Relaxed structures from a DFT study of Al(acac)(CH3) adsorbed on Mo(321)

They can include metastable forms and reference structures, such as a clean host or a free molecule. Learned potentials proposed many of the starting structures, and made any amorphous part.

A slab (AlC6H10Mo66O2), relaxed in rev-vdW-DF2 with the first 30 atoms held:
85
Lattice="9.9571 0 0 -1.9914 11.1768 0 0 0 25" pbc="T T F"
Mo 0 0 6
Mo 7.966 1.863 6
Mo 5.974 3.726 6
Mo 3.983 5.588 6
Mo 1.991 7.451 6
Mo 0 9.314 6
Mo 2.987 0.532 6.841
Mo 0.996 2.395 6.841
Mo 8.961 4.258 6.841
Mo 6.97 6.121 6.841
Mo 4.978 7.983 6.841
Mo 2.987 9.846 6.841
Mo 5.974 1.065 7.683
Mo 3.983 2.927 7.683
Mo 1.991 4.79 7.683
Mo 0 6.653 7.683
Mo 7.966 8.516 7.683
Mo 5.974 10.379 7.683
Mo 8.961 1.597 8.525
Mo 6.97 3.46 8.525
Mo 4.978 5.322 8.525
Mo 2.987 7.185 8.525
Mo 0.996 9.048 8.525
Mo -0.996 10.911 8.525
Mo 3.983 0.266 9.366
Mo 1.991 2.129 9.366
Mo 0 3.992 9.366
Mo 7.966 5.854 9.366
Mo 5.974 7.717 9.366
Mo 3.983 9.58 9.366
Mo 6.995 0.797 10.219
Mo 5.002 2.656 10.217
Mo 3.006 4.516 10.213
Mo 1.016 6.385 10.215
Mo -0.982 8.247 10.219
Mo 6.99 10.105 10.204
Mo 0.045 1.291 11.071
Mo 8.014 3.171 11.07
Mo 6.017 5.031 11.058
Mo 4.017 6.899 11.063
Mo 2.029 8.757 11.066
Mo 0.039 10.626 11.086
Mo 3.022 1.837 11.917
Mo 1.034 3.707 11.905
Mo -0.96 5.584 11.907
Mo 6.979 7.436 11.871
Mo 5.003 9.306 11.866
Mo 3.025 11.158 11.901
Mo 7.972 0.509 12.755
Mo 5.992 2.371 12.773
Mo 4.014 4.248 12.762
Mo 2.022 6.108 12.766
Mo 0.007 7.954 12.782
Mo 7.954 9.802 12.791
Mo 4.967 6.675 13.448
Mo 8.928 2.97 13.457
Mo 6.947 4.838 13.483
Mo 2.998 8.536 13.473
Mo 0.974 10.364 13.497
Mo 0.969 1.082 13.562
Mo 3.976 1.58 14.218
Mo 2.005 3.481 14.224
Mo 0.009 5.28 14.221
Mo 3.965 10.882 14.208
Mo 7.923 7.103 14.347
Mo 6.062 9.029 14.351
Al -1.576 10.388 15.436
H 0.452 2.053 15.657
C 0.388 1.074 16.192
H 1.607 7.618 16.236
O 6.907 9.546 16.244
C 6.982 8.12 16.326
O -0.286 9.464 16.323
C 8.301 7.524 16.587
C -0.418 8.19 16.602
H 9.349 1.107 16.668
H 4.87 7.925 16.791
H 1.179 1.091 16.959
C 0.838 7.493 17.019
H 5.83 6.457 17.08
H 8.283 6.533 17.051
H 0.683 6.419 17.2
C 5.842 7.554 17.15
H 1.225 7.962 17.938
H 5.955 7.847 18.21

A slab (AlC6H10Mo66O2), relaxed in rev-vdW-DF2 with the first 30 atoms held:
85
Lattice="9.9571 0 0 -1.9914 11.1768 0 0 0 25" pbc="T T F"
Mo 0 0 6
Mo 7.966 1.863 6
Mo 5.974 3.726 6
Mo 3.983 5.588 6
Mo 1.991 7.451 6
Mo 0 9.314 6
Mo 2.987 0.532 6.841
Mo 0.996 2.395 6.841
Mo 8.961 4.258 6.841
Mo 6.97 6.121 6.841
Mo 4.978 7.983 6.841
Mo 2.987 9.846 6.841
Mo 5.974 1.065 7.683
Mo 3.983 2.927 7.683
Mo 1.991 4.79 7.683
Mo 0 6.653 7.683
Mo 7.966 8.516 7.683
Mo 5.974 10.379 7.683
Mo 8.961 1.597 8.525
Mo 6.97 3.46 8.525
Mo 4.978 5.322 8.525
Mo 2.987 7.185 8.525
Mo 0.996 9.048 8.525
Mo -0.996 10.911 8.525
Mo 3.983 0.266 9.366
Mo 1.991 2.129 9.366
Mo 0 3.992 9.366
Mo 7.966 5.854 9.366
Mo 5.974 7.717 9.366
Mo 3.983 9.58 9.366
Mo 6.99 0.789 10.21
Mo 5.001 2.658 10.209
Mo 3.01 4.527 10.219
Mo 1.021 6.38 10.214
Mo -0.974 8.241 10.227
Mo 6.992 10.103 10.221
Mo 0.038 1.301 11.072
Mo 8.01 3.163 11.061
Mo 6.02 5.044 11.066
Mo 4.026 6.904 11.068
Mo 2.028 8.751 11.052
Mo 0.043 10.615 11.077
Mo 3.019 1.85 11.885
Mo 1.04 3.699 11.899
Mo -0.942 5.575 11.913
Mo 7.016 7.452 11.918
Mo 4.997 9.298 11.894
Mo 3.017 11.16 11.889
Mo 7.983 0.488 12.78
Mo 6.009 2.372 12.758
Mo 4.023 4.231 12.751
Mo 2.04 6.12 12.804
Mo 0.019 7.967 12.782
Mo 7.982 9.815 12.806
Mo 0.947 1.086 13.489
Mo 8.929 2.924 13.487
Mo 6.998 4.762 13.451
Mo 5.023 6.613 13.535
Mo 2.965 8.563 13.525
Mo 0.961 10.425 13.456
Mo 3.933 1.614 14.197
Mo 1.972 3.414 14.228
Mo 0.049 5.285 14.23
Mo 7.975 7.128 14.262
Mo 5.938 9.006 14.304
Mo 3.971 10.938 14.267
Al 2.842 6.467 15.469
O 4.713 6.306 15.659
O 2.869 8.333 15.704
C 3.954 9.177 15.997
H 5.086 0.111 16.083
H 7.459 6.013 16.106
C 5.635 7.269 16.056
C 5.213 8.586 16.4
C 3.537 10.427 16.725
C 6.827 6.687 16.761
C 2.048 5.669 17.101
H 5.844 9.153 17.092
H 2.219 4.582 17.181
H 0.961 5.839 17.187
H 7.46 7.467 17.207
H 4.364 10.858 17.302
H 2.676 10.217 17.38
H 6.499 5.993 17.555
H 2.526 6.145 17.977

A slab (AlC6H10Mo66O2), relaxed in rev-vdW-DF2 with the first 30 atoms held:
85
Lattice="9.9571 0 0 -1.9914 11.1768 0 0 0 25" pbc="T T F"
Mo 0 0 6
Mo 7.966 1.863 6
Mo 5.974 3.726 6
Mo 3.983 5.588 6
Mo 1.991 7.451 6
Mo 0 9.314 6
Mo 2.987 0.532 6.841
Mo 0.996 2.395 6.841
Mo 8.961 4.258 6.841
Mo 6.97 6.121 6.841
Mo 4.978 7.983 6.841
Mo 2.987 9.846 6.841
Mo 5.974 1.065 7.683
Mo 3.983 2.927 7.683
Mo 1.991 4.79 7.683
Mo 0 6.653 7.683
Mo 7.966 8.516 7.683
Mo 5.974 10.379 7.683
Mo 8.961 1.597 8.525
Mo 6.97 3.46 8.525
Mo 4.978 5.322 8.525
Mo 2.987 7.185 8.525
Mo 0.996 9.048 8.525
Mo -0.996 10.911 8.525
Mo 3.983 0.266 9.366
Mo 1.991 2.129 9.366
Mo 0 3.992 9.366
Mo 7.966 5.854 9.366
Mo 5.974 7.717 9.366
Mo 3.983 9.58 9.366
Mo 6.99 0.793 10.216
Mo 4.999 2.662 10.222
Mo 3.006 4.518 10.221
Mo 1.019 6.378 10.208
Mo -0.972 8.249 10.211
Mo 6.991 10.108 10.213
Mo 0.044 1.311 11.062
Mo 8.008 3.17 11.066
Mo 6.008 5.04 11.074
Mo 4.029 6.887 11.07
Mo 2.04 8.749 11.074
Mo 0.045 10.622 11.065
Mo 3.021 1.851 11.917
Mo 1.021 3.713 11.891
Mo -0.972 5.581 11.852
Mo 7.004 7.445 11.9
Mo 5.013 9.282 11.917
Mo 3.019 11.159 11.901
Mo 7.987 0.518 12.758
Mo 6.005 2.377 12.774
Mo 4.01 4.231 12.793
Mo 1.987 6.089 12.783
Mo 0.012 7.958 12.755
Mo 7.991 9.847 12.758
Mo 7.014 4.805 13.445
Mo 0.965 1.093 13.474
Mo 8.963 2.934 13.467
Mo 2.948 8.536 13.497
Mo 0.966 10.39 13.476
Mo 4.987 6.65 13.588
Mo 3.972 1.553 14.23
Mo 7.977 7.208 14.2
Mo 5.968 9.077 14.221
Mo 3.955 10.894 14.223
Mo 2.018 3.449 14.342
Mo 0.006 5.293 14.304
Al 3.024 6.038 15.344
H 5.917 6.208 15.761
O 2.397 4.465 16.193
C 4.885 6.126 16.156
C 0.982 4.375 16.302
H 0.022 8.874 16.349
O 2.048 7.174 16.404
C 0.249 5.614 16.589
H 1.01 2.236 16.696
H 4.854 5.14 16.652
C 0.795 6.908 16.663
H 4.773 6.928 16.905
H -0.752 5.481 17.008
H -0.534 3.037 17.061
C 0.558 3.158 17.097
C -0.03 8.075 17.108
H -1.081 7.805 17.286
H 0.397 8.484 18.038
H 0.876 3.265 18.151

A slab (AlC6H10Mo66O2), relaxed in rev-vdW-DF2 with the first 30 atoms held:
85
Lattice="9.9571 0 0 -1.9914 11.1768 0 0 0 25" pbc="T T F"
Mo 0 0 6
Mo 7.966 1.863 6
Mo 5.974 3.726 6
Mo 3.983 5.588 6
Mo 1.991 7.451 6
Mo 0 9.314 6
Mo 2.987 0.532 6.841
Mo 0.996 2.395 6.841
Mo 8.961 4.258 6.841
Mo 6.97 6.121 6.841
Mo 4.978 7.983 6.841
Mo 2.987 9.846 6.841
Mo 5.974 1.065 7.683
Mo 3.983 2.927 7.683
Mo 1.991 4.79 7.683
Mo 0 6.653 7.683
Mo 7.966 8.516 7.683
Mo 5.974 10.379 7.683
Mo 8.961 1.597 8.525
Mo 6.97 3.46 8.525
Mo 4.978 5.322 8.525
Mo 2.987 7.185 8.525
Mo 0.996 9.048 8.525
Mo -0.996 10.911 8.525
Mo 3.983 0.266 9.366
Mo 1.991 2.129 9.366
Mo 0 3.992 9.366
Mo 7.966 5.854 9.366
Mo 5.974 7.717 9.366
Mo 3.983 9.58 9.366
Mo 6.992 0.796 10.21
Mo 5.001 2.664 10.219
Mo 3.012 4.518 10.214
Mo 1.017 6.378 10.227
Mo -0.974 8.24 10.221
Mo 6.99 10.103 10.21
Mo 0.045 1.3 11.061
Mo 8.012 3.181 11.066
Mo 6.018 5.042 11.068
Mo 4.019 6.888 11.052
Mo 2.034 8.752 11.077
Mo 0.038 10.615 11.072
Mo 3.031 1.836 11.899
Mo 1.05 3.712 11.913
Mo -0.95 5.589 11.918
Mo 6.988 7.435 11.894
Mo 5.008 9.297 11.89
Mo 3.019 11.164 11.885
Mo 8 0.509 12.758
Mo 6.014 2.368 12.751
Mo 4.031 4.257 12.803
Mo 2.01 6.104 12.782
Mo 0.016 7.952 12.806
Mo 7.983 9.803 12.78
Mo 0.963 1.061 13.488
Mo 8.989 2.899 13.451
Mo 7.014 4.75 13.534
Mo 4.956 6.701 13.525
Mo 2.952 8.562 13.456
Mo 0.947 10.4 13.489
Mo 3.964 1.551 14.229
Mo 2.041 3.423 14.23
Mo 3.932 10.928 14.198
Mo 0.009 5.265 14.262
Mo 7.929 7.143 14.303
Mo 5.961 9.075 14.268
Al 4.832 4.602 15.467
O 6.702 4.442 15.659
O 4.858 6.467 15.704
C 5.943 7.312 15.997
H -0.51 4.148 16.104
C 7.625 5.405 16.055
H 5.079 9.421 16.078
C 7.203 6.722 16.399
C 5.526 8.563 16.722
C 8.817 4.822 16.759
C 4.036 3.801 17.097
H 7.833 7.288 17.091
H 4.217 2.716 17.18
H 2.947 3.96 17.18
H -0.506 5.601 17.205
H 6.354 8.997 17.296
H 4.666 8.354 17.38
H 8.488 4.129 17.553
H 4.505 4.283 17.975

A slab (AlC6H10Mo66O2), relaxed in rev-vdW-DF2 with the first 30 atoms held:
85
Lattice="9.9571 0 0 -1.9914 11.1768 0 0 0 25" pbc="T T F"
Mo 0 0 6
Mo 7.966 1.863 6
Mo 5.974 3.726 6
Mo 3.983 5.588 6
Mo 1.991 7.451 6
Mo 0 9.314 6
Mo 2.987 0.532 6.841
Mo 0.996 2.395 6.841
Mo 8.961 4.258 6.841
Mo 6.97 6.121 6.841
Mo 4.978 7.983 6.841
Mo 2.987 9.846 6.841
Mo 5.974 1.065 7.683
Mo 3.983 2.927 7.683
Mo 1.991 4.79 7.683
Mo 0 6.653 7.683
Mo 7.966 8.516 7.683
Mo 5.974 10.379 7.683
Mo 8.961 1.597 8.525
Mo 6.97 3.46 8.525
Mo 4.978 5.322 8.525
Mo 2.987 7.185 8.525
Mo 0.996 9.048 8.525
Mo -0.996 10.911 8.525
Mo 3.983 0.266 9.366
Mo 1.991 2.129 9.366
Mo 0 3.992 9.366
Mo 7.966 5.854 9.366
Mo 5.974 7.717 9.366
Mo 3.983 9.58 9.366
Mo 6.995 0.791 10.21
Mo 4.995 2.658 10.217
Mo 3.008 4.513 10.202
Mo 1.006 6.387 10.202
Mo -0.964 8.237 10.229
Mo 6.997 10.108 10.218
Mo 0.042 1.304 11.068
Mo 8.003 3.175 11.064
Mo 6.017 5.033 11.063
Mo 4.025 6.911 11.074
Mo 2.04 8.744 11.08
Mo 0.047 10.614 11.07
Mo 3.024 1.863 11.898
Mo 1.023 3.688 11.884
Mo -0.973 5.571 11.875
Mo 7.015 7.436 11.884
Mo 5.013 9.301 11.906
Mo 3.031 11.128 11.917
Mo 2.023 6.066 12.682
Mo 7.991 9.83 12.744
Mo 7.99 0.542 12.769
Mo 6.013 2.383 12.751
Mo 4.008 4.252 12.797
Mo 0.048 7.968 12.85
Mo 0.981 1.108 13.498
Mo 8.957 2.943 13.494
Mo 6.963 4.812 13.487
Mo 5.007 6.662 13.464
Mo 0.983 10.469 13.482
Mo 2.978 8.523 13.729
Mo 3.982 1.598 14.22
Mo -0.017 5.246 14.221
Mo 5.979 9.07 14.175
Mo 3.953 10.916 14.235
Mo 2.05 3.414 14.324
Mo 7.979 7.163 14.259
C 1.074 8.714 15.118
Al 2.386 5.945 15.342
C 0.021 7.641 15.418
H 0.595 9.72 15.367
C 2.414 8.738 15.799
O 0.601 6.419 15.874
O 3.081 7.514 15.884
H 7.873 7.679 16.286
C -1.027 8.107 16.421
H -1.156 9.197 16.418
H 2.445 3.306 16.524
C 2.66 4.399 16.631
H 2.271 10.647 16.806
H 3.712 4.436 16.955
C 2.659 9.632 16.985
H 3.736 9.691 17.204
H -0.755 7.747 17.427
H 2.006 4.724 17.459
H 2.153 9.222 17.881
